Relaxed structures from a DFT study of these cases:
- a single Rh adatom on bare MgO(100)
- a 2-atom Rh cluster on bare MgO(100)
- a 3-atom Rh cluster on bare MgO(100)
- a 4-atom Rh cluster on bare MgO(100)
- a 5-atom Rh cluster on bare MgO(100)
- a 6-atom Rh cluster on bare MgO(100)

They can include metastable forms and reference structures, such as a clean host or a free molecule. Learned potentials proposed many of the starting structures, and made any amorphous part.

A slab (Mg48O48Rh2, net moment 4 μB), relaxed in PBEsol with the first 32 atoms held:
98
Lattice="11.8655 0 0 0 11.8655 0 0 0 22.7" pbc="T T F"
O 1.465 1.476 2
O 4.431 1.476 2
O 7.398 1.476 2
O 10.364 1.476 2
Mg 2.948 2.96 2.04
Mg 5.915 2.96 2.04
Mg 8.881 2.96 2.04
Mg 11.847 2.96 2.04
O 1.465 4.443 2
O 4.431 4.443 2
O 7.398 4.443 2
O 10.364 4.443 2
Mg 2.948 5.926 2.04
Mg 5.915 5.926 2.04
Mg 8.881 5.926 2.04
Mg 11.847 5.926 2.04
O 1.465 7.409 2
O 4.431 7.409 2
O 7.398 7.409 2
O 10.364 7.409 2
Mg 2.948 8.892 2.04
Mg 5.915 8.892 2.04
Mg 8.881 8.892 2.04
Mg 11.847 8.892 2.04
O 1.465 10.376 2
O 4.431 10.376 2
O 7.398 10.376 2
O 10.364 10.376 2
Mg 2.948 11.859 2.04
Mg 5.915 11.859 2.04
Mg 8.881 11.859 2.04
Mg 11.847 11.859 2.04
Mg 1.464 1.476 4.133
Mg 4.431 1.476 4.131
Mg 7.399 1.476 4.134
Mg 10.364 1.476 4.132
O 2.947 2.96 4.132
O 5.916 2.96 4.132
O 8.882 2.958 4.131
O 11.846 2.959 4.131
Mg 1.461 4.438 4.131
Mg 4.432 4.443 4.14
Mg 7.402 4.439 4.132
Mg 10.364 4.442 4.134
O 2.954 5.931 4.148
O 5.908 5.932 4.149
O 8.881 5.924 4.131
O 11.848 5.925 4.132
Mg 1.465 7.41 4.14
Mg 4.432 7.41 4.114
Mg 7.397 7.41 4.141
Mg 10.364 7.409 4.132
O 2.954 8.886 4.15
O 8.881 8.894 4.131
O 11.848 8.893 4.132
Mg 1.461 10.38 4.132
Mg 4.432 10.375 4.141
Mg 7.401 10.379 4.133
Mg 10.364 10.377 4.134
O 2.946 11.859 4.131
O 5.916 11.859 4.131
O 8.882 11.86 4.131
O 11.846 11.86 4.131
O 5.908 8.886 4.151
Mg 2.948 0.002 6.227
Mg 5.914 0.003 6.228
Mg 2.948 2.95 6.228
Mg 5.915 2.95 6.228
Mg 8.884 2.956 6.227
Mg 11.844 2.956 6.227
Mg 8.89 5.926 6.228
Mg 11.838 5.926 6.228
Mg 8.89 8.892 6.228
Mg 11.838 8.893 6.228
Mg 8.884 11.862 6.227
Mg 11.845 11.862 6.227
O 1.465 1.477 6.266
O 4.431 1.477 6.265
O 7.398 1.477 6.266
O 10.364 1.477 6.267
O 1.452 4.43 6.263
O 4.431 4.439 6.256
O 7.411 4.429 6.263
O 10.364 4.443 6.266
Mg 2.896 5.874 6.25
Mg 5.968 5.874 6.257
O 1.461 7.408 6.255
O 4.424 7.398 6.295
O 7.403 7.408 6.251
O 10.364 7.409 6.265
Mg 2.896 8.946 6.26
Mg 5.969 8.947 6.267
O 1.451 10.389 6.263
O 4.431 10.382 6.25
O 7.412 10.39 6.263
O 10.364 10.376 6.266
Rh 4.473 7.47 8.308
Rh 4.646 7.72 10.514

A slab (Mg48O48Rh2, net moment 4 μB), relaxed in rev-vdW-DF2 with the first 32 atoms held:
98
Lattice="11.8655 0 0 0 11.8655 0 0 0 22.7" pbc="T T F"
O 1.465 1.476 2
O 4.431 1.476 2
O 7.398 1.476 2
O 10.364 1.476 2
Mg 2.948 2.96 2.04
Mg 5.915 2.96 2.04
Mg 8.881 2.96 2.04
Mg 11.847 2.96 2.04
O 1.465 4.443 2
O 4.431 4.443 2
O 7.398 4.443 2
O 10.364 4.443 2
Mg 2.948 5.926 2.04
Mg 5.915 5.926 2.04
Mg 8.881 5.926 2.04
Mg 11.847 5.926 2.04
O 1.465 7.409 2
O 4.431 7.409 2
O 7.398 7.409 2
O 10.364 7.409 2
Mg 2.948 8.892 2.04
Mg 5.915 8.892 2.04
Mg 8.881 8.892 2.04
Mg 11.847 8.892 2.04
O 1.465 10.376 2
O 4.431 10.376 2
O 7.398 10.376 2
O 10.364 10.376 2
Mg 2.948 11.859 2.04
Mg 5.915 11.859 2.04
Mg 8.881 11.859 2.04
Mg 11.847 11.859 2.04
Mg 1.464 1.476 4.15
Mg 4.431 1.476 4.147
Mg 7.399 1.476 4.15
Mg 10.364 1.476 4.148
O 2.947 2.96 4.149
O 5.916 2.96 4.149
O 8.882 2.959 4.148
O 11.846 2.959 4.148
Mg 1.461 4.439 4.147
Mg 7.402 4.439 4.148
O 8.881 5.924 4.148
O 11.848 5.925 4.149
Mg 4.432 7.41 4.132
Mg 10.364 7.409 4.148
O 8.881 8.894 4.148
O 11.847 8.893 4.149
Mg 1.461 10.379 4.148
Mg 7.401 10.379 4.149
O 2.946 11.859 4.148
O 5.916 11.859 4.148
O 8.882 11.86 4.148
O 11.846 11.86 4.148
Mg 4.432 4.443 4.157
Mg 10.364 4.442 4.15
O 2.953 5.931 4.164
O 5.909 5.931 4.165
Mg 1.465 7.41 4.157
Mg 7.397 7.41 4.158
O 2.953 8.887 4.165
O 5.909 8.887 4.166
Mg 4.432 10.375 4.157
Mg 10.364 10.377 4.15
Mg 2.949 0.002 6.264
Mg 5.914 0.002 6.264
O 1.465 1.477 6.296
O 4.431 1.477 6.295
O 7.398 1.477 6.296
O 10.364 1.477 6.297
Mg 2.948 2.95 6.264
Mg 5.915 2.951 6.264
Mg 8.884 2.957 6.264
Mg 11.845 2.957 6.264
O 1.453 4.431 6.294
O 4.431 4.44 6.287
O 7.41 4.43 6.294
O 10.364 4.443 6.296
Mg 2.898 5.876 6.285
Mg 5.966 5.876 6.291
Mg 8.89 5.926 6.264
Mg 11.838 5.926 6.264
O 1.462 7.409 6.286
O 4.424 7.399 6.332
O 7.402 7.408 6.282
O 10.364 7.409 6.295
Mg 2.898 8.944 6.294
Mg 5.967 8.945 6.301
Mg 8.89 8.892 6.265
Mg 11.838 8.893 6.265
O 1.452 10.388 6.294
O 4.431 10.38 6.281
O 7.411 10.389 6.294
O 10.364 10.376 6.296
Mg 8.884 11.861 6.264
Mg 11.845 11.862 6.264
Rh 4.474 7.471 8.381
Rh 4.647 7.722 10.606

A slab (Mg48O48Rh3, net moment 5 μB), relaxed in r2SCAN+rVV10 with the first 32 atoms held:
99
Lattice="11.8655 0 0 0 11.8655 0 0 0 22.7" pbc="T T F"
O 1.465 1.476 2
O 4.431 1.476 2
O 7.398 1.476 2
O 10.364 1.476 2
Mg 2.948 2.96 2.04
Mg 5.915 2.96 2.04
Mg 8.881 2.96 2.04
Mg 11.847 2.96 2.04
O 1.465 4.443 2
O 4.431 4.443 2
O 7.398 4.443 2
O 10.364 4.443 2
Mg 2.948 5.926 2.04
Mg 5.915 5.926 2.04
Mg 8.881 5.926 2.04
Mg 11.847 5.926 2.04
O 1.465 7.409 2
O 4.431 7.409 2
O 7.398 7.409 2
O 10.364 7.409 2
Mg 2.948 8.892 2.04
Mg 5.915 8.892 2.04
Mg 8.881 8.892 2.04
Mg 11.847 8.892 2.04
O 1.465 10.376 2
O 4.431 10.376 2
O 7.398 10.376 2
O 10.364 10.376 2
Mg 2.948 11.859 2.04
Mg 5.915 11.859 2.04
Mg 8.881 11.859 2.04
Mg 11.847 11.859 2.04
O 2.955 0 4.11
Mg 1.469 1.483 4.116
Mg 4.434 1.479 4.117
Mg 7.396 1.477 4.118
Mg 10.364 1.478 4.123
O 2.95 2.963 4.117
O 5.913 2.958 4.116
O 8.878 2.954 4.116
O 11.848 2.959 4.118
Mg 1.462 4.446 4.129
Mg 4.432 4.441 4.118
Mg 7.392 4.437 4.113
Mg 10.365 4.441 4.122
O 2.943 5.932 4.129
O 5.909 5.923 4.116
O 8.872 5.917 4.109
O 11.854 5.934 4.14
Mg 1.467 7.402 4.114
Mg 4.433 7.409 4.123
Mg 7.396 7.41 4.122
Mg 10.354 7.399 4.12
O 2.945 8.887 4.123
O 5.914 8.893 4.118
O 8.889 8.899 4.14
O 11.846 8.891 4.14
Mg 1.475 10.386 4.114
Mg 4.438 10.38 4.116
Mg 7.401 10.373 4.129
Mg 10.357 10.377 4.114
O 5.918 11.86 4.117
O 8.887 11.854 4.129
O 11.842 11.855 4.123
Mg 0.016 0.03 6.208
Mg 2.959 0.004 6.195
Mg 8.858 0.021 6.213
O 1.472 1.486 6.233
O 4.433 1.478 6.234
O 7.394 1.479 6.237
O 10.366 1.478 6.238
Mg 2.95 2.959 6.204
Mg 5.913 2.958 6.201
Mg 8.879 2.956 6.203
Mg 11.846 2.958 6.207
O 1.472 4.438 6.235
O 4.434 4.439 6.237
O 7.387 4.432 6.228
O 10.35 4.419 6.225
Mg 2.976 5.903 6.213
Mg 5.911 5.924 6.203
Mg 8.844 5.889 6.186
O 4.433 7.411 6.238
O 7.374 7.395 6.225
O 10.317 7.362 6.186
Mg 0.02 8.931 6.191
Mg 2.985 8.926 6.208
Mg 5.913 8.891 6.207
O 1.492 10.403 6.191
O 4.441 10.383 6.232
O 7.393 10.382 6.235
Mg 5.914 11.86 6.204
Mg 11.825 5.874 6.284
O 1.528 7.414 6.3
Mg 8.829 8.87 6.284
O 10.369 10.439 6.3
Rh 0.718 7.628 8.339
Rh 10.583 9.628 8.339
Rh 10.193 7.238 8.49

A slab (Mg48O48Rh3, net moment 3 μB), relaxed in r2SCAN+rVV10 with the first 32 atoms held:
99
Lattice="11.8655 0 0 0 11.8655 0 0 0 22.7" pbc="T T F"
O 1.465 1.476 2
O 4.431 1.476 2
O 7.398 1.476 2
O 10.364 1.476 2
Mg 2.948 2.96 2.04
Mg 5.915 2.96 2.04
Mg 8.881 2.96 2.04
Mg 11.847 2.96 2.04
O 1.465 4.443 2
O 4.431 4.443 2
O 7.398 4.443 2
O 10.364 4.443 2
Mg 2.948 5.926 2.04
Mg 5.915 5.926 2.04
Mg 8.881 5.926 2.04
Mg 11.847 5.926 2.04
O 1.465 7.409 2
O 4.431 7.409 2
O 7.398 7.409 2
O 10.364 7.409 2
Mg 2.948 8.892 2.04
Mg 5.915 8.892 2.04
Mg 8.881 8.892 2.04
Mg 11.847 8.892 2.04
O 1.465 10.376 2
O 4.431 10.376 2
O 7.398 10.376 2
O 10.364 10.376 2
Mg 2.948 11.859 2.04
Mg 5.915 11.859 2.04
Mg 8.881 11.859 2.04
Mg 11.847 11.859 2.04
Mg 1.465 1.473 4.119
Mg 4.435 1.476 4.122
Mg 7.398 1.478 4.116
Mg 10.361 1.476 4.123
O 2.946 2.959 4.125
O 5.916 2.963 4.114
O 8.88 2.963 4.114
O 11.849 2.959 4.125
Mg 1.465 4.443 4.123
Mg 4.437 4.446 4.116
Mg 7.398 4.444 4.118
Mg 10.358 4.446 4.116
O 2.948 5.926 4.121
O 5.916 5.926 4.116
O 8.88 5.926 4.116
O 11.848 5.926 4.121
Mg 1.465 7.409 4.123
Mg 4.437 7.406 4.116
Mg 7.398 7.409 4.118
Mg 10.358 7.406 4.116
O 2.946 8.893 4.125
O 5.916 8.889 4.114
O 8.88 8.889 4.114
O 11.849 8.893 4.125
Mg 1.465 10.379 4.119
Mg 4.435 10.375 4.122
Mg 7.398 10.374 4.116
Mg 10.361 10.376 4.123
O 5.916 11.859 4.114
O 8.88 11.859 4.114
O 2.938 11.859 4.152
O 11.857 11.859 4.152
O 1.465 1.542 6.244
O 4.454 1.489 6.217
O 7.398 1.477 6.231
O 10.342 1.489 6.217
Mg 2.995 3.001 6.206
Mg 5.926 2.96 6.202
Mg 8.87 2.96 6.202
Mg 11.801 3.001 6.206
O 1.465 4.446 6.247
O 7.398 4.443 6.235
O 4.441 4.452 6.233
O 10.355 4.452 6.233
Mg 2.95 5.926 6.208
Mg 5.92 5.926 6.202
Mg 8.876 5.926 6.202
Mg 11.845 5.926 6.208
O 1.465 7.406 6.247
O 4.441 7.399 6.233
O 7.398 7.409 6.235
O 10.355 7.399 6.233
Mg 2.995 8.851 6.206
Mg 5.926 8.891 6.202
Mg 8.87 8.892 6.202
Mg 11.801 8.851 6.206
O 1.465 10.31 6.244
O 4.454 10.363 6.217
O 7.398 10.375 6.231
O 10.342 10.363 6.217
Mg 5.933 11.859 6.202
Mg 8.862 11.859 6.202
Mg 3.046 11.859 6.283
Mg 11.749 11.859 6.283
Rh 1.467 1.245 8.316
Rh 1.466 10.602 8.316
Rh 1.463 11.856 10.271

A slab (Mg48O48Rh3, net moment 5 μB), relaxed in r2SCAN+rVV10 with the first 32 atoms held:
99
Lattice="11.8655 0 0 0 11.8655 0 0 0 22.7" pbc="T T F"
O 1.465 1.476 2
O 4.431 1.476 2
O 7.398 1.476 2
O 10.364 1.476 2
Mg 2.948 2.96 2.04
Mg 5.915 2.96 2.04
Mg 8.881 2.96 2.04
Mg 11.847 2.96 2.04
O 1.465 4.443 2
O 4.431 4.443 2
O 7.398 4.443 2
O 10.364 4.443 2
Mg 2.948 5.926 2.04
Mg 5.915 5.926 2.04
Mg 8.881 5.926 2.04
Mg 11.847 5.926 2.04
O 1.465 7.409 2
O 4.431 7.409 2
O 7.398 7.409 2
O 10.364 7.409 2
Mg 2.948 8.892 2.04
Mg 5.915 8.892 2.04
Mg 8.881 8.892 2.04
Mg 11.847 8.892 2.04
O 1.465 10.376 2
O 4.431 10.376 2
O 7.398 10.376 2
O 10.364 10.376 2
Mg 2.948 11.859 2.04
Mg 5.915 11.859 2.04
Mg 8.881 11.859 2.04
Mg 11.847 11.859 2.04
Mg 1.468 1.477 4.123
Mg 4.432 1.478 4.116
Mg 7.396 1.476 4.124
Mg 10.363 1.474 4.119
O 2.949 2.963 4.116
O 5.913 2.963 4.115
O 8.884 2.957 4.126
O 11.845 2.958 4.125
Mg 1.471 4.447 4.115
Mg 4.432 4.443 4.117
Mg 7.392 4.446 4.116
Mg 10.363 4.444 4.121
O 2.95 5.926 4.116
O 5.913 5.926 4.116
O 8.879 5.926 4.118
O 11.848 5.926 4.118
Mg 1.471 7.406 4.115
Mg 4.432 7.409 4.118
Mg 7.392 7.406 4.116
Mg 10.363 7.408 4.121
O 2.949 8.889 4.116
O 5.913 8.889 4.115
O 8.884 8.895 4.126
O 11.845 8.894 4.125
Mg 1.468 10.375 4.123
Mg 4.432 10.374 4.116
Mg 7.396 10.376 4.125
Mg 10.363 10.378 4.12
O 2.948 11.859 4.117
O 5.914 11.859 4.115
O 8.892 11.859 4.154
O 11.837 11.859 4.152
O 1.483 1.49 6.222
O 4.431 1.477 6.232
O 7.378 1.489 6.219
Mg 0.023 3.006 6.204
Mg 2.958 2.961 6.203
Mg 5.905 2.96 6.203
Mg 8.839 3.003 6.209
O 4.431 4.443 6.235
O 10.364 4.449 6.234
O 1.474 4.452 6.232
O 7.389 4.452 6.232
Mg 2.953 5.926 6.202
Mg 5.91 5.926 6.202
Mg 8.88 5.926 6.205
Mg 11.847 5.926 6.204
O 1.473 7.399 6.232
O 4.431 7.409 6.235
O 7.389 7.4 6.232
O 10.364 7.403 6.234
Mg 0.023 8.846 6.204
Mg 8.839 8.849 6.209
Mg 2.958 8.891 6.203
Mg 5.905 8.892 6.203
O 1.483 10.362 6.223
O 4.431 10.375 6.232
O 7.378 10.363 6.219
Mg 2.965 11.859 6.204
Mg 5.897 11.859 6.203
O 10.37 1.535 6.256
O 10.37 10.317 6.256
Mg 0.072 11.859 6.274
Mg 8.784 11.859 6.29
Rh 10.386 1.26 8.351
Rh 10.385 10.594 8.351
Rh 9.999 11.86 10.304

A slab (Mg48O48Rh3, net moment 5 μB), relaxed in PBEsol with the first 32 atoms held:
99
Lattice="11.8655 0 0 0 11.8655 0 0 0 22.7" pbc="T T F"
O 1.465 1.476 2
O 4.431 1.476 2
O 7.398 1.476 2
O 10.364 1.476 2
Mg 2.948 2.96 2.04
Mg 5.915 2.96 2.04
Mg 8.881 2.96 2.04
Mg 11.847 2.96 2.04
O 1.465 4.443 2
O 4.431 4.443 2
O 7.398 4.443 2
O 10.364 4.443 2
Mg 2.948 5.926 2.04
Mg 5.915 5.926 2.04
Mg 8.881 5.926 2.04
Mg 11.847 5.926 2.04
O 1.465 7.409 2
O 4.431 7.409 2
O 7.398 7.409 2
O 10.364 7.409 2
Mg 2.948 8.892 2.04
Mg 5.915 8.892 2.04
Mg 8.881 8.892 2.04
Mg 11.847 8.892 2.04
O 1.465 10.376 2
O 4.431 10.376 2
O 7.398 10.376 2
O 10.364 10.376 2
Mg 2.948 11.859 2.04
Mg 5.915 11.859 2.04
Mg 8.881 11.859 2.04
Mg 11.847 11.859 2.04
O 2.955 0.001 4.122
Mg 1.468 1.483 4.13
Mg 4.434 1.479 4.13
Mg 7.396 1.476 4.132
Mg 10.364 1.478 4.139
O 2.95 2.963 4.13
O 5.913 2.958 4.128
O 8.878 2.954 4.128
O 11.848 2.959 4.13
Mg 1.462 4.446 4.145
Mg 4.431 4.441 4.132
Mg 7.391 4.437 4.127
Mg 10.364 4.441 4.138
O 2.942 5.933 4.144
O 5.909 5.923 4.128
O 8.873 5.918 4.124
Mg 1.469 7.401 4.125
Mg 4.433 7.409 4.139
Mg 7.396 7.409 4.138
Mg 10.352 7.397 4.132
O 2.943 8.886 4.138
O 5.915 8.894 4.13
Mg 1.478 10.388 4.128
Mg 4.438 10.379 4.13
Mg 7.401 10.373 4.145
Mg 10.356 10.38 4.124
O 5.918 11.86 4.13
O 8.887 11.853 4.144
O 11.841 11.854 4.138
O 11.854 5.937 4.157
O 8.892 8.899 4.157
O 11.844 8.889 4.156
Mg 0.018 0.035 6.243
Mg 2.961 0.006 6.219
Mg 8.855 0.024 6.246
Mg 2.95 2.958 6.228
Mg 5.912 2.957 6.226
Mg 8.878 2.954 6.228
Mg 11.846 2.957 6.231
Mg 2.979 5.9 6.246
Mg 5.909 5.923 6.228
Mg 8.837 5.882 6.222
O 10.311 7.356 6.223
Mg 0.026 8.937 6.206
Mg 2.99 8.928 6.243
Mg 5.912 8.891 6.231
O 1.495 10.406 6.215
Mg 5.913 11.861 6.228
O 1.474 1.488 6.262
O 4.433 1.478 6.263
O 7.393 1.48 6.267
O 10.366 1.482 6.266
O 1.472 4.436 6.263
O 4.435 4.438 6.267
O 7.384 4.429 6.257
O 10.349 4.415 6.253
Mg 11.824 5.866 6.319
O 1.545 7.414 6.338
O 4.436 7.411 6.266
O 7.37 7.394 6.253
Mg 8.821 8.869 6.318
O 4.443 10.384 6.262
O 7.391 10.383 6.263
O 10.369 10.455 6.338
Rh 0.713 7.62 8.316
Rh 10.575 9.624 8.316
Rh 10.219 7.264 8.481

A slab (Mg48O48Rh3, net moment 5 μB), relaxed in rev-vdW-DF2 with the first 32 atoms held:
99
Lattice="11.8655 0 0 0 11.8655 0 0 0 22.7" pbc="T T F"
O 1.465 1.476 2
O 4.431 1.476 2
O 7.398 1.476 2
O 10.364 1.476 2
Mg 2.948 2.96 2.04
Mg 5.915 2.96 2.04
Mg 8.881 2.96 2.04
Mg 11.847 2.96 2.04
O 1.465 4.443 2
O 4.431 4.443 2
O 7.398 4.443 2
O 10.364 4.443 2
Mg 2.948 5.926 2.04
Mg 5.915 5.926 2.04
Mg 8.881 5.926 2.04
Mg 11.847 5.926 2.04
O 1.465 7.409 2
O 4.431 7.409 2
O 7.398 7.409 2
O 10.364 7.409 2
Mg 2.948 8.892 2.04
Mg 5.915 8.892 2.04
Mg 8.881 8.892 2.04
Mg 11.847 8.892 2.04
O 1.465 10.376 2
O 4.431 10.376 2
O 7.398 10.376 2
O 10.364 10.376 2
Mg 2.948 11.859 2.04
Mg 5.915 11.859 2.04
Mg 8.881 11.859 2.04
Mg 11.847 11.859 2.04
O 2.954 -0.001 4.14
Mg 1.468 1.482 4.146
Mg 4.434 1.479 4.146
Mg 7.396 1.477 4.148
O 2.95 2.963 4.147
O 5.913 2.958 4.146
O 8.878 2.955 4.146
O 11.849 2.959 4.148
Mg 4.432 4.441 4.148
Mg 7.393 4.438 4.144
O 5.91 5.923 4.146
O 8.874 5.92 4.142
Mg 1.467 7.402 4.14
Mg 10.354 7.399 4.15
O 5.914 8.894 4.147
Mg 1.475 10.386 4.147
Mg 4.437 10.379 4.146
Mg 10.357 10.378 4.14
O 5.918 11.86 4.147
Mg 10.364 1.478 4.154
Mg 1.462 4.445 4.16
Mg 10.364 4.442 4.154
O 2.943 5.932 4.16
O 11.853 5.936 4.171
Mg 4.433 7.409 4.154
Mg 7.397 7.41 4.154
O 2.944 8.886 4.154
O 8.891 8.898 4.171
O 11.844 8.889 4.174
Mg 7.4 10.373 4.161
O 8.887 11.854 4.16
O 11.841 11.854 4.154
Mg 0.017 8.928 6.249
O 1.49 10.4 6.246
Mg 0.015 0.031 6.275
Mg 2.959 0.004 6.257
Mg 8.856 0.023 6.278
O 1.473 1.486 6.292
O 4.433 1.478 6.293
O 7.393 1.48 6.296
O 10.366 1.48 6.296
Mg 2.95 2.958 6.266
Mg 5.913 2.958 6.263
Mg 8.879 2.956 6.265
Mg 11.846 2.958 6.268
O 1.472 4.438 6.293
O 4.435 4.438 6.296
O 7.386 4.431 6.287
O 10.351 4.419 6.282
Mg 2.978 5.902 6.278
Mg 5.911 5.924 6.265
Mg 8.844 5.889 6.258
Mg 11.827 5.872 6.349
O 4.435 7.411 6.296
O 7.374 7.396 6.282
O 10.322 7.367 6.256
Mg 2.986 8.926 6.275
Mg 5.913 8.891 6.268
Mg 8.827 8.872 6.349
O 4.441 10.383 6.292
O 7.392 10.382 6.293
Mg 5.913 11.861 6.266
O 1.533 7.412 6.364
O 10.367 10.443 6.364
Rh 0.726 7.611 8.4
Rh 10.565 9.637 8.4
Rh 10.207 7.252 8.592

A slab (Mg48O48Rh3, net moment 3 μB), relaxed in PBEsol with the first 32 atoms held:
99
Lattice="11.8655 0 0 0 11.8655 0 0 0 22.7" pbc="T T F"
O 1.465 1.476 2
O 4.431 1.476 2
O 7.398 1.476 2
O 10.364 1.476 2
Mg 2.948 2.96 2.04
Mg 5.915 2.96 2.04
Mg 8.881 2.96 2.04
Mg 11.847 2.96 2.04
O 1.465 4.443 2
O 4.431 4.443 2
O 7.398 4.443 2
O 10.364 4.443 2
Mg 2.948 5.926 2.04
Mg 5.915 5.926 2.04
Mg 8.881 5.926 2.04
Mg 11.847 5.926 2.04
O 1.465 7.409 2
O 4.431 7.409 2
O 7.398 7.409 2
O 10.364 7.409 2
Mg 2.948 8.892 2.04
Mg 5.915 8.892 2.04
Mg 8.881 8.892 2.04
Mg 11.847 8.892 2.04
O 1.465 10.376 2
O 4.431 10.376 2
O 7.398 10.376 2
O 10.364 10.376 2
Mg 2.948 11.859 2.04
Mg 5.915 11.859 2.04
Mg 8.881 11.859 2.04
Mg 11.847 11.859 2.04
Mg 1.465 1.472 4.132
Mg 4.434 1.476 4.138
Mg 7.398 1.478 4.129
Mg 10.361 1.476 4.138
O 2.945 2.958 4.14
O 5.916 2.963 4.127
O 8.88 2.963 4.127
O 11.85 2.958 4.14
Mg 1.465 4.442 4.138
Mg 4.437 4.446 4.13
Mg 7.398 4.444 4.13
Mg 10.359 4.446 4.13
O 2.947 5.926 4.135
O 5.916 5.926 4.129
O 8.88 5.926 4.129
O 11.848 5.926 4.135
Mg 1.465 7.41 4.138
Mg 4.437 7.406 4.13
Mg 7.398 7.409 4.13
Mg 10.359 7.406 4.13
O 2.945 8.894 4.14
O 5.916 8.888 4.127
O 8.88 8.888 4.127
O 11.85 8.894 4.14
Mg 1.465 10.38 4.132
Mg 4.434 10.376 4.138
Mg 7.398 10.374 4.129
Mg 10.361 10.376 4.138
O 5.916 11.859 4.126
O 8.88 11.859 4.126
O 2.938 11.859 4.169
O 11.858 11.859 4.169
O 4.458 1.49 6.244
O 10.338 1.49 6.245
Mg 2.996 3 6.237
Mg 5.926 2.961 6.225
Mg 8.869 2.961 6.226
Mg 11.8 3.001 6.237
Mg 2.95 5.926 6.232
Mg 5.92 5.926 6.226
Mg 8.876 5.926 6.226
Mg 11.845 5.926 6.233
Mg 2.996 8.851 6.237
Mg 5.926 8.891 6.226
Mg 8.869 8.891 6.226
Mg 11.8 8.851 6.237
O 4.458 10.361 6.244
O 10.338 10.362 6.245
Mg 5.934 11.859 6.225
Mg 8.861 11.859 6.225
O 1.465 1.544 6.272
O 7.398 1.477 6.259
O 1.465 4.446 6.277
O 7.398 4.444 6.264
O 4.442 4.453 6.263
O 10.354 4.453 6.263
O 1.465 7.406 6.277
O 4.442 7.399 6.263
O 7.398 7.408 6.264
O 10.354 7.399 6.263
O 1.465 10.308 6.272
O 7.398 10.375 6.259
Mg 3.051 11.859 6.323
Mg 11.744 11.859 6.323
Rh 1.466 1.248 8.321
Rh 1.466 10.602 8.32
Rh 1.469 11.857 10.262

A slab (Mg48O48Rh3, net moment 3 μB), relaxed in rev-vdW-DF2 with the first 32 atoms held:
99
Lattice="11.8655 0 0 0 11.8655 0 0 0 22.7" pbc="T T F"
O 1.465 1.476 2
O 4.431 1.476 2
O 7.398 1.476 2
O 10.364 1.476 2
Mg 2.948 2.96 2.04
Mg 5.915 2.96 2.04
Mg 8.881 2.96 2.04
Mg 11.847 2.96 2.04
O 1.465 4.443 2
O 4.431 4.443 2
O 7.398 4.443 2
O 10.364 4.443 2
Mg 2.948 5.926 2.04
Mg 5.915 5.926 2.04
Mg 8.881 5.926 2.04
Mg 11.847 5.926 2.04
O 1.465 7.409 2
O 4.431 7.409 2
O 7.398 7.409 2
O 10.364 7.409 2
Mg 2.948 8.892 2.04
Mg 5.915 8.892 2.04
Mg 8.881 8.892 2.04
Mg 11.847 8.892 2.04
O 1.465 10.376 2
O 4.431 10.376 2
O 7.398 10.376 2
O 10.364 10.376 2
Mg 2.948 11.859 2.04
Mg 5.915 11.859 2.04
Mg 8.881 11.859 2.04
Mg 11.847 11.859 2.04
Mg 1.465 1.472 4.148
Mg 7.398 1.478 4.145
O 5.916 2.963 4.144
O 8.88 2.963 4.144
Mg 4.436 4.446 4.146
Mg 7.398 4.443 4.147
Mg 10.359 4.446 4.147
O 5.916 5.926 4.146
O 8.88 5.926 4.146
Mg 4.436 7.406 4.146
Mg 7.398 7.409 4.147
Mg 10.359 7.406 4.147
O 5.916 8.889 4.144
O 8.88 8.889 4.144
Mg 1.465 10.38 4.148
Mg 7.398 10.374 4.145
O 5.916 11.859 4.143
O 8.879 11.859 4.144
Mg 4.434 1.476 4.154
Mg 10.361 1.476 4.154
O 2.945 2.958 4.157
O 11.85 2.958 4.157
Mg 1.465 4.442 4.154
O 2.947 5.926 4.152
O 11.848 5.926 4.152
Mg 1.465 7.41 4.154
O 2.945 8.894 4.157
O 11.85 8.894 4.157
Mg 4.434 10.376 4.154
Mg 10.361 10.376 4.154
O 2.938 11.859 4.182
O 11.857 11.859 4.182
O 1.465 1.533 6.307
O 4.454 1.489 6.273
O 7.398 1.477 6.29
O 10.342 1.489 6.273
Mg 2.993 2.998 6.271
Mg 5.925 2.96 6.263
Mg 8.87 2.96 6.263
Mg 11.803 2.998 6.271
O 1.465 4.445 6.306
O 7.398 4.443 6.294
O 4.441 4.452 6.293
O 10.355 4.452 6.293
Mg 2.95 5.926 6.27
Mg 5.92 5.926 6.263
Mg 8.876 5.926 6.263
Mg 11.845 5.926 6.27
O 1.465 7.407 6.306
O 4.441 7.4 6.293
O 7.398 7.409 6.294
O 10.355 7.4 6.293
Mg 2.993 8.854 6.271
Mg 5.925 8.892 6.263
Mg 8.87 8.892 6.263
Mg 11.803 8.854 6.271
O 1.465 10.319 6.307
O 4.454 10.363 6.273
O 7.398 10.375 6.29
O 10.342 10.363 6.273
Mg 5.932 11.859 6.262
Mg 8.863 11.859 6.262
Mg 3.044 11.859 6.35
Mg 11.752 11.859 6.351
Rh 1.465 1.259 8.394
Rh 1.465 10.591 8.394
Rh 1.465 11.857 10.354
